Relaxed structures: I4/mcm Ta2Si(211) on Pmn21 Cu2ZnSiS4(110)

3 cells of Ta2Si(211) on 2 of Cu2ZnSiS4(110), with [1-31] along [1-10]; the film is strained by +4.3% and −4.5% in the plane and +0.3% along its normal. The learned potential PET-MAD placed the film on the substrate, for up to three pairs of terminations. DFT then relaxed up to 6 Å on each side of the interface, with the rest of the substrate held and the rest of the film rigid, and the same atoms of each slab alone.

The interface (32 Cu, 64 S, 46 Si, 60 Ta and 16 Zn atoms), relaxed in r2SCAN+rVV10:
218
Lattice="0 9.6847 0 -12.1971 0 0 0 0 44.8" pbc="T T F"
S -8.429 2.814 7.093
S -2.331 2.814 7.093
S -11.426 5.22 7.602
S -5.327 5.22 7.602
Zn -6.304 3.181 7.773
Zn -0.205 3.181 7.773
Cu -9.317 4.635 8.022
Cu -3.218 4.635 8.022
S -8.469 9.221 8.181
S -2.37 9.221 8.181
S -11.253 1.41 8.592
S -5.154 1.41 8.592
Si -9.083 1.481 8.64
Si -2.984 1.481 8.64
Cu -6.392 9.257 8.852
Cu -0.294 9.257 8.852
Si -12.13 5.767 9.539
Si -6.032 5.767 9.539
S -8.175 5.851 9.49
S -2.077 5.851 9.49
S -11.35 7.716 9.94
S -5.252 7.716 9.94
Cu -9.068 7.932 9.924
Cu -2.97 7.932 9.924
Cu -6.115 2.218 10.524
Cu -0.017 2.218 10.524
S -8.401 2.167 10.597
S -2.303 2.167 10.597
S -11.456 4.353 11.012
Zn -9.107 4.367 11.03
S -5.357 4.353 11.012
Zn -3.008 4.367 11.03
Zn -12.157 8.439 12.014
S -8.379 8.405 12.027
Zn -6.058 8.439 12.014
S -2.281 8.405 12.027
Cu -9.166 0.831 12.311
Cu -3.067 0.831 12.311
S -11.426 0.943 12.351
S -5.328 0.943 12.351
Cu -6.117 5.018 13.059
Cu -0.018 5.018 13.059
S -8.377 5.072 13.165
S -2.279 5.072 13.165
Si -9.103 7.062 13.518
Si -3.004 7.062 13.518
S -11.243 7.02 13.566
S -5.144 7.02 13.566
S -8.194 1.596 14.23
S -2.095 1.596 14.23
Si -12.152 1.554 14.278
Si -6.053 1.554 14.278
S -11.426 3.543 14.631
S -5.328 3.543 14.631
Cu -9.166 3.598 14.736
Cu -3.067 3.598 14.736
S -8.377 7.673 15.444
S -2.279 7.673 15.444
Cu -6.117 7.785 15.485
Cu -0.018 7.785 15.485
S -11.445 0.226 15.792
Zn -9.11 0.194 15.829
S -5.346 0.226 15.792
Zn -3.012 0.194 15.829
Zn -12.16 4.214 16.767
S -8.395 4.182 16.804
Zn -6.061 4.214 16.767
S -2.297 4.182 16.804
Cu -9.166 6.308 17.112
Cu -3.067 6.308 17.112
S -11.426 6.42 17.152
S -5.328 6.42 17.152
Cu -6.117 0.81 17.86
Cu -0.018 0.81 17.86
S -8.377 0.864 17.966
S -2.279 0.864 17.966
Si -9.103 2.854 18.319
Si -3.004 2.854 18.319
S -11.243 2.812 18.366
S -5.144 2.812 18.366
S -8.194 7.073 19.031
S -2.095 7.073 19.031
Si -12.152 7.031 19.078
Si -6.053 7.031 19.078
S -11.426 9.02 19.431
S -5.328 9.02 19.431
Cu -9.166 9.075 19.537
Cu -3.067 9.075 19.537
S -2.252 3.432 20.228
S -8.369 3.511 20.212
Cu -6.1 3.545 20.28
Cu -12.192 3.6 20.277
Zn -3.002 5.607 20.571
S -11.412 5.713 20.616
S -5.334 5.695 20.566
Zn -9.068 5.734 20.717
S -8.415 0.049 21.594
Zn -6.075 0.034 21.598
S -2.341 9.641 21.609
Zn -0.008 9.658 21.591
Cu -9.212 2.149 21.856
Cu -3.1 2.097 21.908
S -11.456 2.183 21.92
S -5.337 2.24 21.987
Cu -12.168 6.248 22.727
S -2.263 6.187 22.688
Cu -6.009 6.019 22.764
S -8.322 6.473 22.897
Si -2.971 8.145 23.019
S -5.148 8.177 23.119
S -11.208 8.272 23.219
Si -9.081 8.455 23.172
Si -6.045 3.799 23.387
S -8.21 3.383 23.462
S -2.109 3.016 23.748
Si -12.181 2.784 23.852
S -11.468 4.75 24.364
Cu -9.099 5.146 24.739
S -2.018 8.745 24.809
S -8.312 9.511 24.941
Cu -6.14 8.477 25.105
S -11.644 1.169 25.201
Zn -2.685 1.244 25.18
Cu -1.832 5.107 25.318
Cu -11.685 7.419 25.305
Zn -8.191 2.384 25.417
S -5.55 2.619 25.46
S -4.08 5.887 25.726
Si -9.407 6.613 26.553
Si -5.356 0.144 26.773
Si -1.429 3.333 26.854
Ta -9.84 1.013 26.994
Ta -1.696 7.477 26.982
Ta -5.666 4.392 27.067
Ta -11.813 5.378 27.076
Ta -0.818 0.853 27.31
Ta -7.736 8.629 27.297
Ta -3.731 2.139 27.426
Ta -9.048 4.126 27.414
Ta -5.03 7.373 27.425
Ta -6.958 1.899 27.776
Si -7.303 6.133 27.81
Ta -11.077 8.228 27.791
Si -3.21 9.328 27.833
Si -11.347 2.927 27.857
Ta -2.925 5.105 27.863
Si -9.189 2.325 29.182
Si -1.059 8.777 29.166
Si -5.117 5.594 29.252
Ta -9.458 6.47 29.287
Ta -5.383 0.011 29.395
Ta -1.303 3.23 29.445
Ta -11.494 1.045 29.747
Ta -0.576 6.297 29.693
Ta -8.747 9.553 29.73
Ta -4.661 3.114 29.776
Ta -7.406 4.296 29.756
Ta -3.33 7.513 29.784
Ta -2.656 0.869 30.184
Ta -10.775 4.124 30.168
Ta -6.734 7.344 30.172
Si -6.985 1.818 30.363
Si -2.896 5.048 30.402
Si -11.044 8.255 30.363
Si -4.828 1.293 31.631
Si -0.748 4.536 31.634
Si -8.899 7.742 31.605
Ta -9.175 2.254 31.782
Ta -5.105 5.48 31.812
Ta -1.037 8.713 31.779
Ta -0.312 2.081 32.174
Ta -3.066 3.225 32.211
Ta -8.443 5.309 32.174
Ta -11.197 6.453 32.211
Ta -4.377 8.538 32.174
Ta -7.132 9.681 32.211
Ta -6.344 3.089 32.608
Ta -2.278 6.317 32.608
Ta -10.409 9.545 32.608
Si -2.628 0.794 32.805
Si -10.76 4.022 32.805
Si -6.694 7.251 32.805
Si -0.462 0.271 34.008
Si -8.593 3.5 34.008
Si -4.528 6.728 34.008
Ta -4.817 1.212 34.264
Ta -0.751 4.441 34.264
Ta -8.883 7.669 34.264
Ta -8.164 1.007 34.594
Ta -4.098 4.235 34.594
Ta -0.032 7.463 34.594
Ta -10.91 2.218 34.658
Ta -6.845 5.446 34.658
Ta -2.779 8.674 34.658
Ta -2.064 2.084 35.051
Si -6.409 2.991 35.149
Ta -10.196 5.312 35.051
Si -2.344 6.219 35.149
Ta -6.13 8.54 35.051
Si -10.475 9.447 35.149
Ta -0.48 0.223 36.589
Si -4.198 2.495 36.643
Ta -8.611 3.451 36.589
Si -0.133 5.723 36.643
Ta -4.545 6.679 36.589
Si -8.264 8.951 36.643
Ta -6.542 1.257 36.945
Ta -2.476 4.485 36.945
Ta -10.607 7.714 36.945
Ta -11.983 3.189 36.969
Ta -7.918 6.418 36.969
Ta -3.852 9.646 36.969
Ta -9.972 1.093 37.232
Ta -5.906 4.322 37.232
Ta -1.841 7.55 37.232
Si -2.049 1.971 37.764
Si -10.18 5.199 37.764
Si -6.114 8.427 37.764

The strained slab of I4/mcm Ta2Si(211) alone (30 Si and 60 Ta atoms), relaxed in r2SCAN+rVV10:
90
Lattice="0 9.6847 0 -12.1971 0 0 0 0 25.6" pbc="T T F"
Si -5.475 0.224 7.255
Si -1.409 3.453 7.255
Si -9.54 6.681 7.255
Ta -9.739 1.011 7.786
Ta -5.673 4.239 7.786
Ta -1.607 7.467 7.786
Ta -0.993 0.926 8.038
Ta -3.621 2.195 8.037
Ta -9.124 4.155 8.038
Ta -11.752 5.423 8.037
Ta -5.059 7.383 8.038
Ta -7.687 8.651 8.037
Si -11.429 2.871 8.251
Si -7.363 6.099 8.251
Si -3.297 9.328 8.251
Ta -7.058 1.91 8.393
Ta -2.992 5.138 8.393
Ta -11.124 8.366 8.393
Si -9.213 2.408 9.838
Si -5.147 5.636 9.838
Si -1.082 8.865 9.838
Ta -5.395 0.066 9.95
Ta -1.329 3.294 9.95
Ta -9.46 6.522 9.95
Ta -11.511 1.141 10.349
Ta -7.446 4.369 10.349
Ta -3.38 7.597 10.349
Ta -4.7 3.163 10.364
Ta -0.634 6.391 10.364
Ta -8.766 9.619 10.364
Ta -2.697 0.924 10.737
Ta -10.829 4.152 10.737
Ta -6.763 7.38 10.737
Si -7.007 1.872 10.979
Si -2.941 5.1 10.979
Si -11.073 8.329 10.979
Si -4.859 1.327 12.219
Si -0.793 4.555 12.219
Si -8.925 7.783 12.219
Ta -9.216 2.291 12.403
Ta -5.15 5.519 12.403
Ta -1.084 8.748 12.403
Ta -7.168 0.032 12.808
Ta -0.348 2.116 12.771
Ta -3.102 3.26 12.808
Ta -8.48 5.344 12.771
Ta -11.234 6.488 12.808
Ta -4.414 8.572 12.771
Ta -6.38 3.124 13.205
Ta -2.314 6.352 13.205
Ta -10.446 9.58 13.205
Si -2.665 0.829 13.402
Si -10.796 4.057 13.402
Si -6.731 7.286 13.402
Si -0.499 0.306 14.606
Si -8.63 3.535 14.606
Si -4.564 6.763 14.606
Ta -4.854 1.247 14.861
Ta -0.788 4.476 14.861
Ta -8.919 7.704 14.861
Ta -8.2 1.042 15.191
Ta -4.134 4.27 15.191
Ta -0.069 7.498 15.191
Ta -10.947 2.253 15.256
Ta -6.881 5.481 15.256
Ta -2.815 8.709 15.256
Ta -2.101 2.119 15.649
Ta -10.232 5.347 15.649
Ta -6.166 8.575 15.649
Si -6.446 3.025 15.746
Si -2.38 6.254 15.746
Si -10.512 9.482 15.746
Ta -0.516 0.258 17.187
Si -4.235 2.53 17.241
Ta -8.648 3.486 17.187
Si -0.169 5.758 17.241
Ta -4.582 6.714 17.187
Si -8.301 8.986 17.241
Ta -6.578 1.292 17.543
Ta -2.513 4.52 17.543
Ta -10.644 7.748 17.543
Ta -12.02 3.224 17.566
Ta -7.954 6.452 17.566
Ta -3.888 9.681 17.566
Ta -10.009 1.128 17.829
Ta -5.943 4.357 17.829
Ta -1.877 7.585 17.829
Si -2.085 2.006 18.362
Si -10.216 5.234 18.362
Si -6.151 8.462 18.362
